Relaxed structures: Ia-3 La2O3(110) on Pm-3m BaZrO3(110)

1 cell of La2O3(110) on 4 of BaZrO3(110), with [1-11] along [1-12]; the film is strained by +4.7% and +4.7% in the plane and −4.0% along its normal. The learned potential PET-MAD placed the film on the substrate, for up to three pairs of terminations. DFT then relaxed up to 6 Å on each side of the interface, with the rest of the substrate held and the rest of the film rigid, and the same atoms of each slab alone.

The interface (28 Ba, 40 La, 144 O and 28 Zr atoms), relaxed in r2SCAN+rVV10:
240
Lattice="8.3894 5.9322 0 -8.3894 5.9322 0 0 0 51.84" pbc="T T F"
O -6.289 4.788 6.708
O -2.095 4.788 6.708
O 2.1 4.788 6.708
O 6.295 4.788 6.708
O 0.003 2.797 7.65
O -4.192 8.73 7.65
O 0.003 8.73 7.65
O 4.198 8.73 7.65
Ba 0.002 0.053 7.703
Ba -4.193 5.985 7.703
Ba 0.002 5.985 7.703
Ba 4.196 5.985 7.703
Zr -2.096 3.191 7.775
Zr 2.099 3.191 7.775
Zr -2.096 9.123 7.775
Zr 2.099 9.123 7.775
O -6.291 7.266 9.097
O -2.097 7.266 9.097
O 2.098 7.266 9.097
O 6.293 7.266 9.097
O -2.099 4.259 9.422
O 2.096 4.259 9.422
O -2.099 10.191 9.422
O 2.096 10.191 9.422
O -4.194 5.914 10.705
O 0 5.914 10.705
O 4.195 5.914 10.705
Zr -6.292 5.969 10.706
Zr -2.097 5.969 10.706
Zr 2.097 5.969 10.706
Zr 6.292 5.969 10.706
O 0 11.846 10.705
Ba -4.194 2.973 10.752
Ba 0.001 2.973 10.752
Ba 4.196 2.973 10.752
Ba 0.001 8.905 10.752
O -2.097 1.483 12.204
O 2.097 1.483 12.204
O -6.292 4.449 12.204
O -2.097 4.449 12.204
O 2.097 4.449 12.204
O 6.292 4.449 12.204
O -2.097 7.415 12.204
O 2.097 7.415 12.204
Ba 0 0 13.687
O -4.195 2.966 13.687
Zr -2.097 2.966 13.687
O 0 2.966 13.687
Zr 2.097 2.966 13.687
O 4.195 2.966 13.687
Ba -4.195 5.932 13.687
Ba 0 5.932 13.687
Ba 4.195 5.932 13.687
Zr -2.097 8.898 13.687
O 0 8.898 13.687
Zr 2.097 8.898 13.687
O -2.097 1.483 15.17
O 2.097 1.483 15.17
O -6.292 4.449 15.17
O -2.097 4.449 15.17
O 2.097 4.449 15.17
O 6.292 4.449 15.17
O -2.097 7.415 15.17
O 2.097 7.415 15.17
O 0 0 16.653
Ba -4.195 2.966 16.653
Ba 0 2.966 16.653
Ba 4.195 2.966 16.653
Zr -6.292 5.932 16.653
O -4.195 5.932 16.653
Zr -2.097 5.932 16.653
O 0 5.932 16.653
Zr 2.097 5.932 16.653
O 4.195 5.932 16.653
Zr 6.292 5.932 16.653
Ba 0 8.898 16.653
O -2.097 1.483 18.136
O 2.097 1.483 18.136
O -6.292 4.449 18.136
O -2.097 4.449 18.136
O 2.097 4.449 18.136
O 6.292 4.449 18.136
O -2.097 7.415 18.136
O 2.097 7.415 18.136
Ba 0 0 19.619
O -4.195 2.966 19.619
Zr -2.097 2.966 19.619
O 0 2.966 19.619
Zr 2.097 2.966 19.619
O 4.195 2.966 19.619
Ba -4.195 5.932 19.619
Ba 0 5.932 19.619
Ba 4.195 5.932 19.619
Zr -2.097 8.898 19.619
O 0 8.898 19.619
Zr 2.097 8.898 19.619
O -2.097 1.483 21.102
O 2.097 1.483 21.102
O -6.292 4.449 21.102
O -2.097 4.449 21.102
O 2.097 4.449 21.102
O 6.292 4.449 21.102
O -2.097 7.415 21.102
O 2.097 7.415 21.102
Ba 4.191 2.971 22.548
Ba 0.018 2.966 22.575
Zr -6.293 5.922 22.615
Zr -2.093 5.93 22.576
O 0.003 5.883 22.603
Zr 2.1 5.931 22.607
Zr 6.29 5.936 22.581
O -4.192 5.973 22.595
O 4.187 5.991 22.579
Ba 0.018 8.911 22.566
Ba 4.172 8.899 22.575
O 0.002 11.836 22.604
O 2.176 4.39 24.018
O 6.204 4.466 24.025
O -2.043 7.452 23.989
O 2.167 10.329 24.034
O -2.167 4.474 24.091
O 6.317 7.386 24.079
O -6.323 7.318 24.171
O 2.044 7.353 24.151
Zr -2.108 2.938 25.51
O 0.004 3.001 25.462
Ba -4.154 5.963 25.546
O -4.2 8.783 25.538
Zr -2.093 8.91 25.458
O -0.004 9.079 25.536
Zr 2.109 2.994 25.563
Ba -0.019 5.961 25.618
Ba 4.172 5.95 25.614
O 4.198 8.79 25.58
Zr 2.08 8.914 25.61
Ba 0.032 0.026 25.669
O -1.982 7.453 26.903
O 6.103 4.395 27.02
O -6.1 4.476 27.028
O 2.092 4.482 26.975
O -1.978 1.581 27.138
O -2.09 4.333 27.071
O 1.947 7.605 27.225
O 2.014 1.72 27.308
La -0.042 3.143 28.004
La -4.152 3.403 28.094
La -4.042 8.945 28.071
La -0.238 8.91 28.146
O -0.052 10.873 29.196
La 6.262 6.079 29.314
O 4.123 4.836 29.405
O -2.345 8.586 29.424
O 0.141 4.861 29.458
O -4.094 5.263 29.523
La 2.158 6.19 29.462
La -6.5 6.15 29.603
O -0.209 1.802 29.825
O 4.231 7.879 29.792
La -1.847 6.282 29.903
O 0.363 7.69 30.007
O 2.399 1.848 31.384
La 0.398 3.4 31.502
O -6.4 4.635 31.466
O 6.352 5.091 31.473
La -4.144 3.723 31.647
La 4.386 3.659 31.602
O -1.863 4.675 31.68
O 2.174 5.027 31.686
La -0.246 9.292 31.75
O -2.356 7.854 31.931
O 4.429 7.84 33.242
O -0.064 1.936 33.325
La -6.472 6.263 33.325
O 0.257 7.523 33.425
La -1.987 6.304 33.528
La 6.402 6.304 33.528
O -4.244 5.092 33.633
O 4.475 4.744 33.729
La 2.499 6.351 33.733
O -0.025 10.705 33.814
O 2.254 1.654 35.298
La -3.806 3.335 35.252
O -2.24 7.969 35.287
La 0.104 3.009 35.449
O -1.683 4.776 35.428
O 1.895 4.783 35.477
La 0.097 8.883 35.453
O -2.036 1.648 35.61
La 4.016 3.329 35.65
O 2.456 7.974 35.614
O 0.236 10.703 37.09
O -4.256 4.745 37.174
La -2.277 6.338 37.174
O 4.452 5.093 37.274
La -6.183 6.306 37.374
La 2.207 6.313 37.377
O -0.048 7.521 37.481
O 0.281 1.933 37.579
La 6.692 6.274 37.579
O -4.215 7.84 37.66
O 1.953 4.645 39.138
O -1.942 5.025 39.145
La 0.394 9.287 39.103
O -2.294 1.898 39.328
La -4.084 3.671 39.303
La 4.309 3.733 39.298
O 2.512 7.832 39.278
La -0.173 3.346 39.498
O -6.237 5.032 39.458
O -1.738 10.573 39.462
O -3.992 7.855 40.929
La 1.901 6.266 41.008
O -0.072 7.863 40.991
O 0.271 1.604 41.127
La -1.971 6.306 41.186
La 6.414 6.312 41.194
O 4.161 5.119 41.275
O -3.922 4.777 41.406
La -5.861 6.392 41.356
O -0.034 4.764 41.467
O -2.239 2.033 43.015
La 4.578 3.421 42.966
O 2.235 7.646 42.964
O 6.649 4.776 43.075
La 0.086 8.971 43.147
La 0.082 2.95 43.252
O -6.468 4.856 43.25
O -1.992 7.581 43.266
O 2.453 1.985 43.372
La -4.29 3.488 43.492
O 0.01 4.887 44.59
O 4.04 4.951 44.601
O -3.922 5.387 44.848
La 6.007 6.425 44.761
O 0.002 1.163 44.944
La -6.224 6.332 44.927
La 2.263 6.471 44.926
La -1.598 6.314 45.111
O 0.215 7.79 45.128
O 4.147 7.785 45.19

The strained slab of Ia-3 La2O3(110) alone (40 La and 60 O atoms), relaxed in r2SCAN+rVV10:
100
Lattice="8.3894 5.9322 0 -8.3894 5.9322 0 0 0 30.72" pbc="T T F"
O 2.177 1.939 6.619
O -2.022 1.978 6.579
O -1.925 7.904 6.701
O 2.298 7.856 6.663
La -4.073 8.808 6.735
La 0.107 2.9 6.782
La -4.062 2.973 6.945
La 0.182 8.825 6.872
O 0.009 10.826 7.844
O 0.396 4.705 8.095
O 4.292 4.734 8.107
O -4.03 4.836 8.285
La 6.434 6.185 8.363
La 2.253 6.236 8.514
La -6.171 6.381 8.631
O -4.075 7.709 8.575
O -0.02 1.792 8.755
La -2.006 6.471 8.753
O 0.247 7.712 8.838
O 4.338 7.743 8.856
La 0.383 3.438 10.379
La 4.329 3.557 10.405
O -6.328 4.664 10.371
O 6.436 5.025 10.363
La -4.082 3.71 10.511
O 2.37 1.92 10.558
O -1.803 4.741 10.565
O 2.209 5.047 10.569
O -2.21 7.897 10.652
La -0.142 9.319 10.672
O -0.056 1.935 12.232
La -6.463 6.263 12.234
O 4.437 7.84 12.15
O 0.266 7.523 12.333
La -1.979 6.304 12.436
La 6.41 6.304 12.436
O -4.236 5.092 12.541
O 4.483 4.744 12.637
La 2.507 6.351 12.641
O -0.017 10.705 12.722
O 2.262 1.653 14.206
La -3.797 3.334 14.161
O -2.232 7.969 14.195
O -1.675 4.776 14.336
La 0.112 3.009 14.357
O 1.903 4.782 14.385
La 0.105 8.882 14.361
O -2.028 1.648 14.518
O 2.465 7.974 14.521
La 4.025 3.329 14.557
O 0.244 10.703 15.998
O -4.248 4.744 16.082
La -2.268 6.338 16.082
O 4.46 5.093 16.182
La -6.175 6.306 16.282
La 2.215 6.313 16.285
O -0.04 7.521 16.389
O 0.29 1.932 16.487
La 6.7 6.274 16.487
O -4.207 7.84 16.568
O 1.961 4.645 18.046
La 0.402 9.286 18.011
O -1.934 5.025 18.053
O -2.286 1.898 18.236
La -4.076 3.671 18.211
La 4.318 3.733 18.206
O 2.52 7.832 18.186
La -0.165 3.345 18.406
O -6.229 5.032 18.366
O -1.73 10.573 18.37
O -3.984 7.854 19.837
La 1.909 6.266 19.916
O -0.063 7.862 19.899
O 0.28 1.603 20.035
La -1.962 6.306 20.094
La 6.422 6.311 20.102
O 4.169 5.119 20.183
O -3.914 4.777 20.314
La -5.853 6.392 20.264
O -0.025 4.763 20.375
O -2.23 2.033 21.923
La 4.587 3.421 21.874
O 2.243 7.645 21.872
O 6.657 4.776 21.983
La 0.094 8.971 22.055
La 0.09 2.949 22.16
O -6.459 4.855 22.158
O -1.984 7.58 22.174
O 2.462 1.985 22.28
La -4.282 3.488 22.4
O 0.018 4.887 23.498
O 4.048 4.951 23.509
La 6.015 6.425 23.669
O -3.914 5.387 23.756
La -6.215 6.332 23.835
La 2.271 6.471 23.834
O 0.011 1.163 23.852
La -1.59 6.313 24.019
O 0.223 7.79 24.036
O 4.156 7.785 24.098

The interface (28 Ba, 40 La, 144 O and 28 Zr atoms), relaxed in r2SCAN+rVV10:
240
Lattice="8.3894 5.9322 0 -8.3894 5.9322 0 0 0 53.76" pbc="T T F"
O -6.289 4.788 7.118
O -2.095 4.788 7.118
O 2.1 4.788 7.118
O 6.295 4.788 7.118
Ba 0.002 0.053 8.113
O 0.003 2.797 8.06
Ba -4.193 5.985 8.113
Ba 0.002 5.985 8.113
Ba 4.196 5.985 8.113
O -4.192 8.73 8.06
O 0.003 8.73 8.06
O 4.198 8.73 8.06
Zr -2.096 3.191 8.185
Zr 2.099 3.191 8.185
Zr -2.096 9.123 8.185
Zr 2.099 9.123 8.185
O -6.291 7.266 9.507
O -2.097 7.266 9.507
O 2.098 7.266 9.507
O 6.293 7.266 9.507
O -2.099 4.259 9.832
O 2.096 4.259 9.832
O -2.099 10.191 9.832
O 2.096 10.191 9.832
O -4.194 5.914 11.115
O 0 5.914 11.115
O 4.195 5.914 11.115
Zr -6.292 5.969 11.116
Zr -2.097 5.969 11.116
Zr 2.097 5.969 11.116
Zr 6.292 5.969 11.116
O 0 11.846 11.115
Ba -4.194 2.973 11.162
Ba 0.001 2.973 11.162
Ba 4.196 2.973 11.162
Ba 0.001 8.905 11.162
O -2.097 1.483 12.614
O 2.097 1.483 12.614
O -6.292 4.449 12.614
O -2.097 4.449 12.614
O 2.097 4.449 12.614
O 6.292 4.449 12.614
O -2.097 7.415 12.614
O 2.097 7.415 12.614
Ba 0 0 14.097
O -4.195 2.966 14.097
Zr -2.097 2.966 14.097
O 0 2.966 14.097
Zr 2.097 2.966 14.097
O 4.195 2.966 14.097
Ba -4.195 5.932 14.097
Ba 0 5.932 14.097
Ba 4.195 5.932 14.097
Zr -2.097 8.898 14.097
O 0 8.898 14.097
Zr 2.097 8.898 14.097
O -2.097 1.483 15.581
O 2.097 1.483 15.581
O -6.292 4.449 15.581
O -2.097 4.449 15.581
O 2.097 4.449 15.581
O 6.292 4.449 15.581
O -2.097 7.415 15.581
O 2.097 7.415 15.581
O 0 0 17.064
Ba -4.195 2.966 17.064
Ba 0 2.966 17.064
Ba 4.195 2.966 17.064
Zr -6.292 5.932 17.064
O -4.195 5.932 17.064
Zr -2.097 5.932 17.064
O 0 5.932 17.064
Zr 2.097 5.932 17.064
O 4.195 5.932 17.064
Zr 6.292 5.932 17.064
Ba 0 8.898 17.064
O -2.097 1.483 18.547
O 2.097 1.483 18.547
O -6.292 4.449 18.547
O -2.097 4.449 18.547
O 2.097 4.449 18.547
O 6.292 4.449 18.547
O -2.097 7.415 18.547
O 2.097 7.415 18.547
Ba 0 0 20.03
O -4.195 2.966 20.03
Zr -2.097 2.966 20.03
O 0 2.966 20.03
Zr 2.097 2.966 20.03
O 4.195 2.966 20.03
Ba -4.195 5.932 20.03
Ba 0 5.932 20.03
Ba 4.195 5.932 20.03
Zr -2.097 8.898 20.03
O 0 8.898 20.03
Zr 2.097 8.898 20.03
O -2.097 1.483 21.513
O 2.097 1.483 21.513
O -6.292 4.449 21.513
O -2.097 4.449 21.513
O 2.097 4.449 21.513
O 6.292 4.449 21.513
O -2.097 7.415 21.513
O 2.097 7.415 21.513
Ba -4.199 3.001 22.877
Ba 0.007 2.975 22.888
O -8.381 5.93 22.868
O -4.193 5.941 22.926
O -0.007 5.924 22.891
Ba -4.194 8.892 22.886
Ba 0 8.912 22.89
Zr -2.102 5.948 23.039
Zr -6.296 5.953 23.05
Zr 2.064 5.955 23.006
O 4.193 5.955 23.023
Zr 6.332 5.953 23.014
O -2.087 4.17 24.204
O 2.124 4.205 24.226
O -2.115 10.123 24.216
O 2.089 10.114 24.22
O -6.301 7.133 24.732
O -2.06 7.137 24.734
O 2.021 7.127 24.72
O 6.345 7.095 24.73
Zr -2.084 3.027 25.765
Zr 2.094 3.053 25.778
O 4.192 8.646 25.846
Zr -2.096 9.003 25.786
Zr 2.099 8.99 25.79
O 0.017 2.815 25.943
Ba 4.177 5.894 25.929
O -4.188 8.725 25.868
O -0.012 8.764 26.022
Ba -0.026 5.948 26.5
Ba -4.169 5.963 26.49
Ba 0.016 11.846 26.824
O -2.115 4.487 27.083
O 2.149 4.564 27.098
O 6.183 4.573 27.108
O -6.228 4.483 27.153
O -4.087 5.808 29.053
O -0.09 5.829 29.103
O 0.021 11.184 29.297
La 1.704 4.152 29.421
La -2.153 4.275 29.478
La -2.233 10.221 29.533
La -5.954 4.361 29.596
O -0.133 2.769 29.678
O 3.953 3.255 29.703
O 4.345 8.788 29.708
La -3.981 7.285 30.989
O 5.98 5.961 31.078
La -0.058 0.908 31.16
O 2.091 5.615 31.153
La -0.016 6.952 31.228
O -1.822 8.698 31.219
O 1.751 8.69 31.337
O -2.157 5.616 31.425
O -6.093 5.964 31.368
La 3.859 7.314 31.447
O 0.128 2.759 32.887
O -4.389 8.669 33.015
O -4.074 3.112 33.106
La 5.938 4.341 33.051
La 2.069 4.299 33.237
La 2.046 10.231 33.203
O -0.203 11.445 33.292
La -1.815 4.265 33.395
O 0.144 5.854 33.404
O 4.061 5.825 33.503
La 0.259 1.338 34.917
O 1.818 8.561 34.952
O -2.077 8.941 34.959
O -6.012 5.816 35.092
O -2.429 5.814 35.142
La -4.219 7.587 35.117
La 4.174 7.649 35.111
O -1.873 2.625 35.276
O 2.017 3.016 35.272
La -0.308 7.262 35.311
O 4.294 5.824 36.754
O 8.19 5.852 36.836
La 1.783 10.179 36.837
O 0.122 5.507 36.936
La -2.123 4.288 37.04
La -2.122 10.221 37.039
O 4.01 9.008 37.145
La 2.364 4.335 37.244
O -4.05 8.661 37.241
O -0.161 8.689 37.325
O -6.271 5.57 38.809
O -2.375 5.953 38.798
La 4.449 7.251 38.764
O -1.818 2.76 38.939
La -0.031 0.993 38.961
O 1.76 2.766 38.989
La -0.038 6.867 38.964
O 6.218 5.564 39.121
O 2.321 5.958 39.125
La -4.508 7.245 39.161
O 0.101 8.687 40.602
La -2.412 4.322 40.686
O 3.998 8.661 40.686
O 4.317 3.077 40.785
La 2.072 4.297 40.889
La 2.071 10.223 40.886
O -0.183 5.505 40.993
O -8.243 5.849 41.09
La -1.833 10.19 41.091
O -4.35 5.824 41.171
O 1.805 2.622 42.629
La 0.256 7.285 42.596
O -2.052 2.986 42.65
O 2.402 5.821 42.752
O 5.959 5.839 42.78
La -4.184 7.65 42.771
La 4.157 7.569 42.774
La -0.342 1.314 42.935
O -1.896 8.578 42.929
O 2.02 8.976 42.965
La 1.844 4.212 44.539
O -3.985 5.806 44.452
O -0.169 5.795 44.459
O 0.063 11.447 44.66
O 4.012 3.029 44.816
La -2.09 4.247 44.795
La -2.223 10.214 44.833
O 4.316 8.631 44.946
La -6.071 4.305 45.026
O -0.109 2.669 45.127
O -1.744 8.445 46.222
O 2.271 5.668 46.297
La -3.847 7.104 46.332
O 6.021 6.184 46.396
La -0.015 0.878 46.512
La -0.068 6.933 46.463
O 1.814 8.539 46.476
O -6.15 6.255 46.582
O -2.075 5.574 46.697
La 3.795 7.212 46.67

The strained slab of Ia-3 La2O3(110) alone (40 La and 60 O atoms), relaxed in r2SCAN+rVV10:
100
Lattice="8.3894 5.9322 0 -8.3894 5.9322 0 0 0 30.72" pbc="T T F"
O -4.042 5.727 6.59
La 1.687 4.26 6.719
O -0.121 5.764 6.658
La -2.157 4.413 6.899
La -2.084 10.219 6.886
O 0.11 10.963 6.875
O 4.005 3.364 6.982
La -5.913 4.377 7.035
O -3.958 2.894 7.177
O 0.062 2.862 7.213
La -3.985 7.351 8.31
O 6.042 5.894 8.421
O 2.098 5.561 8.526
La 0.002 0.881 8.555
O -1.832 8.734 8.558
La 0.015 6.937 8.651
O 1.833 8.674 8.731
O -2.153 5.615 8.842
O -6.051 5.931 8.772
La 3.905 7.299 8.839
O 0.126 2.718 10.333
La 5.954 4.324 10.431
O -4.38 8.647 10.393
O -4.052 3.074 10.522
La 2.07 4.25 10.614
La 2.076 10.204 10.613
O -0.175 11.421 10.674
La -1.804 4.228 10.801
O 0.166 5.825 10.804
O 4.097 5.807 10.871
La 0.269 1.31 12.317
O 1.828 8.533 12.351
O -2.067 8.913 12.359
O -6.002 5.788 12.492
O -2.419 5.786 12.542
La -4.209 7.559 12.517
La 4.185 7.621 12.511
O -1.863 2.597 12.676
O 2.027 2.988 12.672
La -0.298 7.234 12.711
O 4.304 5.796 14.154
O 8.2 5.824 14.236
La 1.793 10.151 14.237
O 0.133 5.479 14.336
La -2.112 4.26 14.439
La -2.112 10.193 14.439
O 4.02 8.98 14.544
La 2.374 4.307 14.644
O -4.04 8.633 14.64
O -0.15 8.661 14.725
O -6.26 5.542 16.209
O -2.365 5.925 16.198
La 4.459 7.223 16.164
O -1.808 2.732 16.339
La -0.021 0.965 16.361
O 1.77 2.738 16.388
La -0.028 6.839 16.363
O 6.229 5.536 16.521
O 2.331 5.93 16.525
La -4.498 7.217 16.561
O 0.111 8.659 18.001
La -2.402 4.294 18.085
O 4.009 8.633 18.085
O -4.062 8.981 18.185
La 2.082 4.269 18.288
La 2.081 10.195 18.285
O -0.173 5.477 18.392
O -8.233 5.821 18.49
La -1.822 10.162 18.49
O -4.34 5.796 18.571
O 1.815 2.594 20.029
O -2.041 2.958 20.05
La 0.267 7.257 19.996
O 2.412 5.793 20.151
O 5.97 5.811 20.18
La 4.167 7.541 20.173
La -4.173 7.622 20.17
La -0.332 1.286 20.334
O -1.886 8.55 20.328
O 2.03 8.948 20.365
La 1.854 4.184 21.939
O -3.975 5.779 21.852
O -0.159 5.768 21.859
O 0.073 11.419 22.059
O 4.023 3.001 22.216
La -2.08 4.219 22.194
La -2.212 10.186 22.233
O 4.326 8.603 22.346
La 2.329 10.209 22.425
O -0.099 2.641 22.526
O -1.734 8.417 23.622
O 2.281 5.64 23.696
La -3.837 7.076 23.732
O 6.031 6.156 23.796
La -0.005 0.85 23.912
La -0.058 6.905 23.863
O 1.825 8.511 23.875
O -6.14 6.227 23.982
O -2.065 5.545 24.096
La 3.805 7.184 24.07
